Relaxed point defects in Zr3N4 (Pnma)

Each is one defect in a periodic cell, named by the atoms that it adds and removes. Nearby atoms may have rearranged, and its site needn't be the most stable one. Unless it was free, the lattice is the bulk crystal's, which may come from another functional.

Sc in place of one Zr atom (N48ScZr35, charge +1), loosely relaxed in r2SCAN:
84
Lattice="9.7969 0 0 0 9.8461 0 0 0 10.8171" pbc="T T T"
N 8.339 7.218 0.123
N 8.41 4.033 0.203
N 5.844 9.002 0.207
N 6.004 2.341 0.331
N 5.912 5.683 0.331
N 8.696 0.263 0.72
Zr 3.869 5.701 1.01
Zr 3.798 8.99 0.978
Zr 3.923 2.43 1.051
Sc 0.868 0.972 1.292
Zr 0.66 7.419 1.277
Zr 0.696 4.11 1.358
Zr 7.591 5.72 1.541
Zr 7.608 2.454 1.694
Zr 7.175 8.969 1.771
N 9.356 9.25 1.801
N 2.595 4.114 2.325
N 2.531 7.471 2.325
N 2.65 0.798 2.364
N 9.772 5.788 2.434
N 9.785 2.502 2.481
N 5.041 9.021 2.875
N 4.851 2.476 3.001
N 4.803 5.754 2.998
N 7.478 4.08 3.09
N 7.488 7.33 3.133
N 7.473 0.843 3.197
Zr 2.614 2.476 3.799
Zr 2.615 5.779 3.784
Zr 2.724 9.069 3.86
Zr 5.579 0.853 4.117
Zr 5.568 4.111 4.073
Zr 5.57 7.343 4.102
Zr 8.78 2.481 4.426
Zr 8.751 5.772 4.391
Zr 8.666 9.083 4.429
N 0.956 9.051 4.926
N 1.022 2.457 5.135
N 1.011 5.784 5.102
N 3.514 0.814 5.213
N 3.474 4.118 5.226
N 3.523 7.423 5.195
N 6.289 2.484 5.635
N 6.301 5.748 5.615
N 6.33 9.036 5.633
N 8.804 4.132 5.716
N 8.782 7.426 5.709
N 8.794 0.827 5.76
Zr 1.041 0.812 6.413
Zr 1.086 4.132 6.405
Zr 1.035 7.428 6.391
Zr 4.203 2.483 6.753
Zr 4.217 5.735 6.779
Zr 4.229 9.019 6.759
Zr 7.159 4.123 6.987
Zr 7.176 7.412 7.024
Zr 7.177 0.85 7.064
N 2.31 2.464 7.726
N 2.311 5.744 7.709
N 2.289 9.041 7.655
N 4.932 0.831 7.823
N 4.926 4.105 7.891
N 4.949 7.392 7.858
N 0.073 4.107 8.348
N 0.035 0.813 8.436
N 0.038 7.413 8.358
N 7.231 2.47 8.527
N 7.218 5.733 8.484
N 7.225 9.047 8.529
Zr 2.213 0.807 9.21
Zr 2.317 4.106 9.217
Zr 2.276 7.392 9.221
Zr 9.201 2.595 9.422
Zr 9.121 5.815 9.456
Zr 9.11 9.023 9.53
Zr 5.799 0.782 9.753
Zr 5.994 4.037 9.831
Zr 5.956 7.314 9.802
N 3.834 0.827 10.517
N 3.93 4.038 10.538
N 3.899 7.315 10.51
N 1.503 8.984 10.549
N 1.386 2.517 10.594
N 1.401 5.785 10.615

Sc in place of one Zr atom (N48ScZr35, charge +3), loosely relaxed in r2SCAN:
84
Lattice="9.7969 0 0 0 9.8461 0 0 0 10.8171" pbc="T T T"
N 8.456 7.233 0.136
N 8.404 4.052 0.218
N 5.826 9.007 0.22
N 5.99 2.359 0.33
N 5.942 5.719 0.352
N 8.614 0.433 0.659
Zr 3.899 5.708 1.018
Zr 3.778 9 0.984
Zr 3.922 2.444 1.056
Sc 0.932 0.976 1.233
Zr 0.765 7.298 1.175
Zr 0.7 4.079 1.357
N 9.137 9.356 1.433
Zr 7.637 5.788 1.539
Zr 7.534 2.572 1.726
Zr 7.023 9.052 1.858
N 2.596 4.087 2.336
N 2.53 7.486 2.33
N 2.646 0.804 2.365
N 9.723 2.44 2.408
N 0.014 5.784 2.432
N 5.022 9.039 2.903
N 4.925 2.478 2.987
N 4.792 5.769 3.017
N 7.486 4.141 3.107
N 7.517 7.404 3.145
N 7.511 0.823 3.219
Zr 2.648 2.476 3.825
Zr 2.596 5.772 3.766
Zr 2.723 9.064 3.873
Zr 5.563 4.132 4.092
Zr 5.548 7.34 4.124
Zr 5.582 0.896 4.168
Zr 8.797 2.448 4.424
Zr 8.766 5.755 4.391
Zr 8.549 9.036 4.582
N 0.908 9.049 4.887
N 1.025 2.444 5.104
N 1.015 5.767 5.103
N 3.544 0.816 5.207
N 3.481 4.106 5.227
N 3.517 7.43 5.198
N 6.28 2.484 5.647
N 6.277 5.746 5.631
N 8.802 4.112 5.707
N 6.377 9.019 5.66
N 8.784 0.847 5.805
N 8.778 7.366 5.771
Zr 1.036 0.808 6.402
Zr 1.082 4.114 6.405
Zr 1.054 7.418 6.357
Zr 4.218 2.481 6.777
Zr 4.212 5.714 6.776
Zr 4.235 9.017 6.764
Zr 7.169 4.089 6.992
Zr 7.154 7.37 7.045
Zr 7.193 0.825 7.123
N 2.295 9.038 7.635
N 2.303 2.458 7.714
N 2.3 5.727 7.711
N 4.928 0.819 7.841
N 4.911 4.103 7.912
N 4.888 7.383 7.89
N 0.074 7.393 8.34
N 0.036 0.801 8.428
N 0.069 4.08 8.354
N 7.229 2.467 8.543
N 7.219 5.722 8.505
N 7.228 9.013 8.56
Zr 2.357 7.391 9.145
Zr 2.242 0.806 9.179
Zr 2.347 4.084 9.212
Zr 9.193 2.554 9.432
Zr 9.138 5.766 9.42
Zr 9.173 8.946 9.461
Zr 5.801 0.794 9.775
Zr 6.008 4.061 9.842
Zr 5.934 7.334 9.806
N 3.826 0.835 10.523
N 3.941 4.059 10.549
N 3.892 7.322 10.525
N 1.498 8.979 10.541
N 1.404 2.508 10.596
N 1.422 5.777 10.634

Sc in place of one Zr atom (N48ScZr35, charge +2, atomic moments summing to 0.7 μB), loosely relaxed in r2SCAN:
84
Lattice="9.7969 0 0 0 9.8461 0 0 0 10.8171" pbc="T T T"
N 8.395 7.216 0.125
N 8.409 4.039 0.206
N 5.837 9.007 0.217
N 6.002 2.351 0.332
N 5.924 5.699 0.341
N 8.674 0.304 0.707
Zr 3.882 5.705 1.013
Zr 3.79 8.996 0.982
Zr 3.926 2.44 1.051
Zr 0.713 7.354 1.217
Sc 0.909 0.99 1.253
Zr 0.698 4.096 1.354
Zr 7.62 5.755 1.529
Zr 7.582 2.518 1.712
N 9.278 9.318 1.661
Zr 7.103 9.008 1.822
N 2.596 4.102 2.328
N 2.529 7.479 2.325
N 2.649 0.802 2.364
N 9.791 5.79 2.431
N 9.765 2.478 2.45
N 5.041 9.029 2.886
N 4.878 2.479 2.994
N 4.792 5.76 3.007
N 7.481 4.105 3.097
N 7.498 7.358 3.145
N 7.486 0.836 3.207
Zr 2.625 2.474 3.807
Zr 2.606 5.771 3.775
Zr 2.719 9.066 3.866
Zr 5.577 0.879 4.138
Zr 5.562 4.121 4.079
Zr 5.559 7.337 4.113
Zr 8.788 2.463 4.425
Zr 8.755 5.76 4.388
Zr 8.598 9.054 4.519
N 0.925 9.047 4.907
N 1.022 2.447 5.124
N 1.011 5.775 5.1
N 3.523 0.81 5.21
N 3.476 4.113 5.225
N 3.516 7.429 5.195
N 6.28 2.485 5.641
N 6.289 5.744 5.624
N 6.354 9.028 5.645
N 8.802 4.12 5.711
N 8.777 7.392 5.742
N 8.785 0.835 5.785
Zr 1.036 0.807 6.409
Zr 1.085 4.124 6.402
Zr 1.043 7.42 6.375
Zr 4.208 2.48 6.761
Zr 4.214 5.723 6.776
Zr 4.233 9.016 6.763
Zr 7.161 4.106 6.989
Zr 7.161 7.393 7.037
Zr 7.181 0.837 7.096
N 2.293 9.038 7.644
N 2.308 2.461 7.72
N 2.306 5.741 7.709
N 4.927 0.825 7.832
N 4.916 4.102 7.901
N 4.92 7.385 7.874
N 0.077 4.099 8.347
N 0.052 7.407 8.347
N 0.038 0.809 8.432
N 7.231 2.47 8.533
N 7.216 5.728 8.493
N 7.223 9.032 8.545
Zr 2.227 0.803 9.193
Zr 2.336 4.095 9.207
Zr 2.315 7.396 9.187
Zr 9.202 2.584 9.42
Zr 9.127 5.795 9.435
Zr 9.14 8.987 9.495
Zr 5.796 0.789 9.765
Zr 6.002 4.05 9.835
Zr 5.947 7.326 9.808
N 3.829 0.832 10.521
N 3.936 4.05 10.54
N 3.898 7.321 10.517
N 1.498 8.981 10.542
N 1.398 2.522 10.587
N 1.412 5.794 10.63

Sc in place of one Zr atom (N96ScZr71, charge -1), relaxed in r2SCAN:
168
Lattice="-9.7969 -9.8461 0 9.7969 -9.8461 0 -9.7969 0 10.8171" pbc="T T T"
N -1.402 -15.59 0.194
N -1.405 -12.306 0.196
N -1.406 -9.025 0.198
N 8.366 -9.025 0.19
N -1.406 -5.745 0.196
N -1.403 -2.461 0.194
N -3.891 -13.949 0.303
N -3.893 -10.665 0.3
N 5.907 -10.67 0.31
N -3.893 -7.386 0.3
N 5.907 -7.38 0.311
N -3.89 -4.101 0.303
Zr -5.95 -13.947 1.01
Zr 3.848 -13.949 1.01
Zr -5.956 -10.663 1.009
Zr 3.851 -10.666 1.013
Zr -5.957 -7.388 1.009
Zr 3.851 -7.384 1.014
Zr 0.675 -12.322 1.348
Zr 0.674 -9.029 1.35
Zr 0.675 -5.736 1.349
Zr 0.672 -15.628 1.36
Sc -9.121 -9.029 1.35
Zr 0.671 -2.428 1.359
Zr -2.239 -17.249 1.589
Zr -2.262 -13.959 1.596
Zr -2.265 -10.674 1.595
Zr -2.265 -7.388 1.594
Zr -2.261 -4.102 1.597
Zr -2.24 -0.815 1.59
N -7.219 -12.309 2.32
N 2.572 -12.311 2.323
N -7.213 -9.028 2.33
N 2.57 -9.027 2.325
N -7.219 -5.745 2.32
N 2.572 -5.744 2.324
N -0.061 -13.953 2.437
N -0.06 -10.67 2.44
N -0.06 -7.385 2.44
N -0.062 -4.101 2.437
N -0.064 -17.215 2.455
N -9.86 -10.686 2.456
N -4.966 -17.232 2.975
N -4.958 -13.951 2.968
N -4.952 -10.669 2.961
N 4.832 -10.665 2.975
N -4.952 -7.382 2.961
N -4.958 -4.101 2.968
N -2.328 -18.873 3.083
N -2.332 -15.586 3.085
N -2.328 -12.309 3.085
N -2.327 -9.027 3.086
N -2.328 -5.744 3.085
N -2.332 -2.466 3.084
Zr -7.16 -13.943 3.816
Zr 2.633 -10.669 3.816
Zr -7.18 -10.65 3.792
Zr -7.179 -7.402 3.793
Zr 2.633 -7.383 3.816
Zr -7.16 -4.108 3.816
Zr -4.223 -18.871 4.062
Zr -4.223 -15.59 4.06
Zr -4.229 -12.306 4.059
Zr -4.23 -9.024 4.054
Zr -4.229 -5.744 4.059
Zr -4.223 -2.459 4.061
Zr -1.05 -13.952 4.394
Zr -10.836 -10.665 4.387
Zr -1.05 -10.667 4.399
Zr -10.836 -7.386 4.386
Zr -1.051 -7.386 4.398
Zr -1.049 -4.101 4.394
N -8.79 -13.951 5.104
N 1.007 -13.949 5.104
N -8.784 -10.666 5.113
N 1.005 -10.667 5.108
N -8.784 -7.387 5.112
N 1.005 -7.387 5.108
N -6.306 -15.591 5.214
N -6.3 -12.315 5.213
N -6.3 -9.026 5.213
N 3.49 -9.026 5.214
N -6.3 -5.738 5.213
N -6.306 -2.461 5.213
N -3.5 -17.231 5.605
N -3.497 -13.951 5.607
N -13.296 -10.666 5.606
N -3.498 -10.667 5.605
N -3.499 -7.384 5.605
N -3.497 -4.1 5.607
N -10.805 -12.307 5.709
N -1.011 -12.307 5.709
N -10.804 -9.024 5.71
N -1.011 -9.025 5.715
N -10.805 -5.743 5.709
N -1.011 -5.742 5.709
Zr -8.75 -15.59 6.422
Zr -8.749 -12.309 6.42
Zr 1.047 -12.308 6.422
Zr -8.751 -9.025 6.424
Zr 1.051 -9.026 6.427
Zr -8.749 -5.743 6.419
Zr -5.58 -17.233 6.762
Zr -5.578 -13.948 6.758
Zr -5.58 -10.667 6.753
Zr -5.58 -7.388 6.753
Zr -5.578 -4.106 6.758
Zr -5.581 -0.821 6.762
Zr -2.636 -15.591 7.001
Zr -12.433 -12.307 7
Zr -2.637 -12.308 7.005
Zr -12.432 -9.026 6.999
Zr -2.642 -9.026 7.007
Zr -2.637 -5.743 7.005
N -7.478 -17.233 7.731
N -7.476 -13.947 7.729
N -7.473 -10.666 7.734
N -7.473 -7.385 7.734
N -7.477 -4.105 7.728
N -7.478 -0.819 7.73
N -4.843 -15.591 7.85
N -14.63 -9.026 7.844
N -4.843 -2.461 7.85
N -4.843 -12.307 7.85
N -4.842 -9.026 7.852
N -4.843 -5.745 7.85
N -9.749 -15.587 8.372
N -9.743 -12.304 8.374
N -9.741 -9.024 8.379
N 0.049 -9.024 8.383
N -9.743 -5.745 8.374
N -9.75 -2.462 8.372
N -12.372 -13.945 8.493
N -2.576 -13.95 8.493
N -12.37 -10.665 8.493
N -2.576 -10.667 8.494
N -12.37 -7.384 8.493
N -2.576 -7.381 8.495
Zr -7.543 -15.59 9.231
Zr -7.538 -12.306 9.226
Zr -7.534 -9.021 9.226
Zr -7.538 -5.735 9.226
Zr -7.543 -2.452 9.231
Zr -7.568 -18.865 9.253
Zr -10.473 -17.231 9.482
Zr -10.471 -13.948 9.468
Zr -10.474 -10.665 9.47
Zr -0.676 -10.66 9.482
Zr -10.474 -7.381 9.47
Zr -10.471 -4.098 9.468
Zr -13.648 -12.31 9.805
Zr -3.851 -12.306 9.809
Zr -13.649 -9.027 9.803
Zr -3.841 -9.027 9.818
Zr -13.648 -5.744 9.806
Zr -3.851 -5.747 9.809
N -5.906 -15.587 10.513
N -15.703 -12.312 10.513
N -5.907 -12.307 10.515
N -15.709 -9.027 10.509
N -5.904 -9.027 10.519
N -5.907 -5.746 10.515
N -8.393 -17.212 10.602
N -8.393 -13.936 10.611
N -18.191 -10.688 10.601
N -8.394 -10.664 10.62
N -8.394 -7.389 10.62
N -8.394 -4.117 10.612

Bi in place of one Zr atom (BiN48Zr35, charge +1), loosely relaxed in r2SCAN:
84
Lattice="9.7969 0 0 0 9.8461 0 0 0 10.8171" pbc="T T T"
N 8.416 0.819 0.227
N 8.378 4.12 0.188
N 8.379 7.37 0.188
N 5.906 2.451 0.286
N 5.906 5.743 0.309
N 5.905 9.035 0.285
Zr 3.856 2.467 1.009
Zr 3.858 5.74 1.002
Zr 3.858 9.02 1.01
Zr 0.682 4.117 1.336
Zr 0.68 7.366 1.336
Bi 0.656 0.821 1.359
Zr 7.484 2.472 1.641
Zr 7.549 5.736 1.561
Zr 7.489 9 1.633
N 2.619 0.817 2.312
N 2.574 4.08 2.326
N 2.574 7.402 2.328
N 9.656 2.521 2.443
N 9.776 5.74 2.432
N 9.659 8.963 2.444
N 4.881 2.46 2.954
N 4.835 5.744 2.972
N 4.881 9.029 2.954
N 7.485 0.819 3.102
N 7.484 4.117 3.091
N 7.484 7.37 3.092
Zr 2.623 5.739 3.787
Zr 2.69 2.491 3.872
Zr 2.686 8.993 3.87
Zr 5.591 0.82 4.074
Zr 5.589 4.118 4.058
Zr 5.586 7.374 4.06
Zr 8.731 2.462 4.422
Zr 8.761 5.746 4.387
Zr 8.729 9.027 4.423
N 1.008 2.456 5.087
N 1.019 5.744 5.104
N 1.007 9.031 5.087
N 3.521 0.822 5.197
N 3.504 4.088 5.203
N 3.504 7.396 5.199
N 6.314 2.463 5.614
N 6.293 5.742 5.603
N 6.317 9.026 5.614
N 8.789 0.824 5.735
N 8.793 4.114 5.711
N 8.79 7.379 5.712
Zr 1.039 0.82 6.413
Zr 1.049 4.1 6.417
Zr 1.046 7.388 6.416
Zr 4.239 2.466 6.775
Zr 4.228 5.744 6.761
Zr 4.236 9.02 6.773
Zr 7.169 0.828 7.016
Zr 7.169 4.109 7.002
Zr 7.168 7.386 7.004
N 2.324 2.463 7.717
N 2.324 5.745 7.725
N 2.323 9.022 7.716
N 4.921 0.819 7.864
N 4.951 4.109 7.852
N 4.95 7.38 7.852
N 0.062 0.823 8.386
N 0.049 4.097 8.369
N 0.048 7.392 8.368
N 7.214 2.463 8.498
N 7.218 5.745 8.491
N 7.216 9.029 8.495
Zr 2.277 0.83 9.186
Zr 2.27 4.117 9.215
Zr 2.272 7.391 9.22
Zr 9.113 2.476 9.459
Zr 9.113 5.747 9.459
Zr 9.115 9.021 9.458
Zr 5.906 0.82 9.796
Zr 5.954 4.103 9.806
Zr 5.954 7.379 9.805
N 3.868 0.818 10.519
N 3.896 4.104 10.508
N 3.897 7.377 10.511
N 1.417 2.489 10.591
N 1.408 5.739 10.612
N 1.411 8.989 10.591

Bi in place of one Zr atom (BiN48Zr35, charge -1), loosely relaxed in r2SCAN:
84
Lattice="9.7969 0 0 0 9.8461 0 0 0 10.8171" pbc="T T T"
N 8.179 0.825 0.124
N 8.367 4.105 0.159
N 8.369 7.389 0.16
N 5.871 2.486 0.289
N 5.908 5.745 0.302
N 5.872 9.002 0.287
Zr 3.856 2.476 1.017
Zr 3.872 5.745 1
Zr 3.858 9.013 1.017
Zr 0.688 4.099 1.305
Zr 0.689 7.382 1.304
Bi 0.675 0.819 1.396
Zr 7.48 2.463 1.612
Zr 7.569 5.736 1.556
Zr 7.478 9.006 1.612
N 2.583 4.08 2.313
N 2.585 7.402 2.312
N 2.683 0.818 2.425
N 9.722 5.742 2.378
N 9.633 2.608 2.477
N 9.643 8.874 2.484
N 4.913 2.471 2.948
N 4.914 9.017 2.946
N 4.814 5.742 2.984
N 7.496 0.818 3.091
N 7.45 4.141 3.074
N 7.448 7.348 3.072
Zr 2.65 5.74 3.783
Zr 2.692 2.461 3.86
Zr 2.686 9.018 3.859
Zr 5.598 0.821 4.059
Zr 5.596 4.12 4.068
Zr 5.593 7.368 4.067
Zr 8.765 5.745 4.341
Zr 8.739 2.467 4.407
Zr 8.738 9.025 4.408
N 1.02 2.444 5.094
N 1.016 5.746 5.063
N 1.021 9.043 5.098
N 3.556 0.821 5.235
N 3.504 4.096 5.204
N 3.51 7.391 5.201
N 6.321 2.462 5.605
N 6.3 5.743 5.605
N 6.32 9.026 5.606
N 8.795 0.825 5.742
N 8.794 4.121 5.676
N 8.789 7.372 5.675
Zr 1.043 0.821 6.434
Zr 1.055 4.11 6.395
Zr 1.046 7.378 6.398
Zr 4.225 5.741 6.747
Zr 4.242 2.453 6.781
Zr 4.238 9.032 6.778
Zr 7.164 0.826 7.011
Zr 7.201 4.112 7.004
Zr 7.194 7.387 7.002
N 2.326 2.452 7.708
N 2.3 5.743 7.668
N 2.326 9.035 7.709
N 4.95 4.111 7.847
N 4.95 7.376 7.845
N 4.947 0.819 7.881
N 9.785 4.103 8.302
N 9.788 7.386 8.306
N 0.071 0.822 8.422
N 7.212 2.469 8.477
N 7.206 5.747 8.484
N 7.213 9.023 8.475
Zr 2.24 0.831 9.212
Zr 2.272 4.118 9.215
Zr 2.273 7.386 9.213
Zr 9.127 5.745 9.422
Zr 9.101 2.482 9.474
Zr 9.1 9.01 9.476
Zr 5.972 0.819 9.838
Zr 5.948 4.11 9.794
Zr 5.946 7.374 9.792
N 3.84 0.82 10.546
N 1.405 2.619 10.512
N 3.898 4.122 10.499
N 3.897 7.365 10.499
N 1.399 8.864 10.511
N 1.393 5.739 10.565

Bi in place of one Zr atom (BiN48Zr35, atomic moments summing to 0.8 μB), loosely relaxed in r2SCAN:
84
Lattice="9.7969 0 0 0 9.8461 0 0 0 10.8171" pbc="T T T"
N 8.269 0.822 0.162
N 8.371 4.114 0.169
N 8.373 7.378 0.17
N 5.883 2.473 0.282
N 5.906 5.745 0.304
N 5.883 9.015 0.281
Zr 3.854 2.473 1.004
Zr 3.866 5.743 0.998
Zr 3.855 9.016 1.006
Zr 0.683 4.108 1.313
Zr 0.682 7.375 1.314
Bi 0.659 0.818 1.388
Zr 7.475 2.465 1.622
Zr 7.562 5.735 1.552
Zr 7.476 9.006 1.62
N 2.576 4.077 2.317
N 2.576 7.405 2.317
N 2.662 0.818 2.365
N 9.751 5.741 2.398
N 9.635 2.568 2.455
N 9.638 8.915 2.459
N 4.902 2.467 2.944
N 4.904 9.022 2.942
N 4.818 5.743 2.979
N 7.489 0.82 3.096
N 7.465 4.13 3.08
N 7.464 7.356 3.079
Zr 2.636 5.74 3.779
Zr 2.695 2.478 3.868
Zr 2.688 9.004 3.864
Zr 5.592 0.822 4.063
Zr 5.594 4.12 4.063
Zr 5.59 7.371 4.062
Zr 8.733 2.463 4.411
Zr 8.761 5.745 4.357
Zr 8.73 9.027 4.413
N 1.013 2.448 5.084
N 1.016 5.745 5.078
N 1.012 9.038 5.084
N 3.542 0.82 5.209
N 3.503 4.091 5.201
N 3.506 7.395 5.197
N 6.318 2.462 5.608
N 6.297 5.743 5.601
N 6.319 9.026 5.606
N 8.791 0.824 5.738
N 8.793 4.117 5.686
N 8.789 7.375 5.687
Zr 1.039 0.82 6.42
Zr 1.051 4.104 6.401
Zr 1.046 7.382 6.403
Zr 4.242 2.461 6.775
Zr 4.227 5.742 6.751
Zr 4.238 9.025 6.774
Zr 7.161 0.825 7.008
Zr 7.192 4.111 7.004
Zr 7.186 7.388 7.002
N 2.323 2.46 7.705
N 2.309 5.743 7.69
N 2.323 9.027 7.704
N 4.949 4.11 7.847
N 4.95 7.378 7.845
N 4.934 0.82 7.871
N 0.008 4.099 8.324
N 0.011 7.389 8.327
N 0.069 0.822 8.405
N 7.211 2.466 8.483
N 7.209 5.746 8.484
N 7.212 9.026 8.481
Zr 2.256 0.83 9.192
Zr 2.27 4.116 9.211
Zr 2.27 7.39 9.211
Zr 9.121 5.747 9.433
Zr 9.104 2.477 9.466
Zr 9.104 9.017 9.468
Zr 5.948 0.819 9.817
Zr 5.949 4.109 9.796
Zr 5.947 7.376 9.795
N 3.855 0.82 10.526
N 1.414 2.561 10.541
N 3.894 4.118 10.497
N 3.894 7.368 10.498
N 1.408 8.92 10.54
N 1.395 5.74 10.581

Sb in place of one Zr atom (N48SbZr35, charge +1), relaxed in r2SCAN:
84
Lattice="9.7969 0 0 0 9.8461 0 0 0 10.8171" pbc="T T T"
N 8.389 4.117 0.199
N 8.387 7.371 0.202
N 8.54 0.819 0.264
N 5.921 2.438 0.29
N 5.906 5.742 0.304
N 5.923 9.045 0.293
Zr 3.846 2.457 1.005
Zr 3.847 5.742 1.008
Zr 3.849 9.025 1.004
Sb 0.667 0.824 1.321
Zr 0.675 4.107 1.359
Zr 0.674 7.379 1.359
Zr 7.523 2.461 1.616
Zr 7.536 5.735 1.579
Zr 7.529 9.013 1.611
N 2.524 0.815 2.257
N 2.575 4.097 2.327
N 2.573 7.387 2.327
N 9.736 2.422 2.415
N 9.766 5.741 2.45
N 9.741 9.065 2.414
N 4.838 2.455 2.961
N 4.855 5.744 2.961
N 4.836 9.036 2.962
N 7.477 0.82 3.094
N 7.492 4.089 3.086
N 7.493 7.398 3.087
Zr 2.651 2.477 3.836
Zr 2.625 5.743 3.808
Zr 2.646 9.004 3.832
Zr 5.574 0.822 4.065
Zr 5.58 4.107 4.051
Zr 5.577 7.384 4.051
Zr 8.75 2.454 4.402
Zr 8.751 5.745 4.405
Zr 8.75 9.039 4.401
N 1.005 2.46 5.101
N 1.011 5.745 5.116
N 1.007 9.026 5.102
N 3.493 0.822 5.186
N 3.494 4.095 5.197
N 3.498 7.39 5.201
N 6.301 2.461 5.61
N 6.299 5.744 5.599
N 6.301 9.027 5.607
N 8.789 0.823 5.719
N 8.788 4.103 5.715
N 8.788 7.39 5.712
Zr 1.047 0.82 6.417
Zr 1.043 4.099 6.42
Zr 1.043 7.389 6.424
Zr 4.221 2.469 6.757
Zr 4.23 5.742 6.76
Zr 4.222 9.017 6.758
Zr 7.163 0.824 7.004
Zr 7.155 4.107 6.998
Zr 7.16 7.392 7.001
N 2.321 2.469 7.735
N 2.334 5.744 7.743
N 2.322 9.021 7.732
N 4.926 0.821 7.84
N 4.954 7.384 7.848
N 4.951 4.102 7.85
N 0.052 0.823 8.373
N 0.07 4.097 8.393
N 0.063 7.39 8.388
N 7.218 2.458 8.498
N 7.226 5.746 8.489
N 7.22 9.033 8.499
Zr 2.266 0.831 9.201
Zr 2.267 4.128 9.218
Zr 2.265 7.387 9.224
Zr 9.118 2.471 9.461
Zr 9.114 5.749 9.477
Zr 9.122 9.025 9.458
Zr 5.891 0.817 9.776
Zr 5.953 4.098 9.809
Zr 5.953 7.384 9.809
N 3.879 0.816 10.504
N 3.892 4.094 10.515
N 3.894 7.385 10.514
N 1.411 5.741 10.628
N 1.404 9.045 10.638
N 1.405 2.421 10.651

Sb in place of one Zr atom (N48SbZr35, charge -1), loosely relaxed in r2SCAN:
84
Lattice="9.7969 0 0 0 9.8461 0 0 0 10.8171" pbc="T T T"
N 8.169 0.823 0.151
N 8.376 4.103 0.181
N 8.377 7.389 0.182
N 5.87 2.487 0.318
N 5.922 5.745 0.32
N 5.87 9.002 0.315
Zr 3.846 2.488 1.028
Zr 3.883 5.745 1.021
Zr 3.846 9.002 1.028
Zr 0.705 4.103 1.306
Zr 0.71 7.379 1.303
Sb 0.698 0.818 1.467
Zr 7.506 2.444 1.606
Zr 7.578 5.736 1.581
Zr 7.505 9.026 1.606
N 2.586 4.09 2.328
N 2.589 7.391 2.327
N 2.586 0.819 2.42
N 9.697 2.497 2.447
N 9.721 5.743 2.408
N 9.703 8.985 2.451
N 4.869 2.458 2.981
N 4.838 5.742 2.997
N 4.87 9.031 2.978
N 7.487 0.819 3.11
N 7.47 4.11 3.089
N 7.469 7.377 3.086
Zr 2.65 5.74 3.807
Zr 2.683 2.466 3.875
Zr 2.678 9.014 3.874
Zr 5.596 0.821 4.09
Zr 5.601 4.107 4.081
Zr 5.598 7.379 4.078
Zr 8.758 2.454 4.412
Zr 8.765 5.744 4.363
Zr 8.759 9.038 4.41
N 1.021 2.444 5.119
N 1.015 5.746 5.087
N 1.022 9.044 5.12
N 3.505 4.101 5.222
N 3.511 7.387 5.218
N 3.542 0.819 5.252
N 6.319 2.464 5.623
N 6.308 5.743 5.614
N 6.318 9.023 5.623
N 8.795 4.11 5.687
N 8.791 7.384 5.685
N 8.798 0.823 5.754
Zr 1.052 4.108 6.416
Zr 1.042 7.381 6.418
Zr 1.055 0.821 6.47
Zr 4.236 2.448 6.804
Zr 4.227 5.74 6.762
Zr 4.233 9.035 6.801
Zr 7.167 0.825 7.04
Zr 7.203 4.109 7.018
Zr 7.195 7.389 7.014
N 2.325 2.434 7.742
N 2.303 5.743 7.681
N 2.325 9.053 7.741
N 4.983 0.819 7.884
N 4.952 4.108 7.864
N 4.951 7.378 7.864
N 9.788 4.102 8.323
N 9.794 7.388 8.326
N 0.059 0.822 8.455
N 7.219 2.475 8.501
N 7.208 5.747 8.502
N 7.221 9.016 8.499
Zr 2.286 4.12 9.225
Zr 2.289 7.387 9.219
Zr 2.166 0.832 9.317
Zr 9.131 5.747 9.432
Zr 9.103 2.489 9.51
Zr 9.103 9.006 9.512
Zr 5.951 4.11 9.812
Zr 5.951 7.375 9.81
Zr 5.969 0.819 9.86
N 1.407 2.67 10.537
N 3.909 4.127 10.516
N 3.908 7.36 10.517
N 1.404 8.813 10.539
N 3.834 0.821 10.568
N 1.395 5.739 10.596

Sb in place of one Zr atom (N48SbZr35, atomic moments summing to 0.8 μB), loosely relaxed in r2SCAN:
84
Lattice="9.7969 0 0 0 9.8461 0 0 0 10.8171" pbc="T T T"
N 8.335 0.821 0.207
N 8.383 4.11 0.197
N 8.383 7.381 0.198
N 5.89 2.466 0.31
N 5.915 5.745 0.319
N 5.891 9.022 0.31
Zr 3.838 2.474 1.018
Zr 3.869 5.745 1.019
Zr 3.839 9.017 1.018
Zr 0.69 4.103 1.334
Zr 0.692 7.378 1.332
Sb 0.669 0.818 1.422
Zr 7.508 2.453 1.619
Zr 7.562 5.734 1.58
Zr 7.51 9.016 1.616
N 2.554 0.817 2.341
N 2.577 4.093 2.332
N 2.578 7.388 2.332
N 9.705 2.459 2.433
N 9.75 5.742 2.435
N 9.71 9.023 2.436
N 4.853 2.457 2.975
N 4.839 5.742 2.989
N 4.853 9.031 2.974
N 7.479 0.819 3.109
N 7.482 4.102 3.094
N 7.481 7.383 3.093
Zr 2.637 5.74 3.812
Zr 2.674 2.475 3.862
Zr 2.669 9.005 3.861
Zr 5.582 0.821 4.08
Zr 5.594 4.109 4.074
Zr 5.59 7.379 4.071
Zr 8.748 2.455 4.413
Zr 8.757 5.744 4.388
Zr 8.746 9.035 4.412
N 1.011 2.452 5.109
N 1.013 5.745 5.109
N 1.011 9.034 5.11
N 3.518 0.82 5.221
N 3.5 4.094 5.217
N 3.504 7.392 5.216
N 6.31 2.462 5.623
N 6.303 5.743 5.611
N 6.309 9.026 5.622
N 8.791 0.823 5.741
N 8.793 4.106 5.706
N 8.79 7.386 5.705
Zr 1.045 0.82 6.44
Zr 1.05 4.102 6.425
Zr 1.045 7.385 6.427
Zr 4.235 2.461 6.786
Zr 4.229 5.742 6.768
Zr 4.231 9.027 6.784
Zr 7.161 0.826 7.022
Zr 7.185 4.107 7.019
Zr 7.18 7.393 7.017
N 2.324 2.455 7.736
N 2.319 5.743 7.722
N 2.324 9.035 7.736
N 4.949 0.82 7.876
N 4.957 4.106 7.861
N 4.955 7.382 7.859
N 0.067 0.823 8.419
N 0.025 4.101 8.359
N 0.029 7.389 8.361
N 7.221 2.464 8.506
N 7.215 5.747 8.5
N 7.222 9.028 8.505
Zr 2.237 0.832 9.246
Zr 2.271 4.116 9.23
Zr 2.273 7.392 9.228
Zr 9.116 2.473 9.494
Zr 9.122 5.748 9.457
Zr 9.116 9.024 9.495
Zr 5.937 0.819 9.826
Zr 5.951 4.104 9.817
Zr 5.951 7.381 9.815
N 3.863 0.82 10.54
N 3.899 4.116 10.517
N 3.899 7.371 10.518
N 1.42 2.551 10.594
N 1.398 5.74 10.619
N 1.417 8.932 10.593
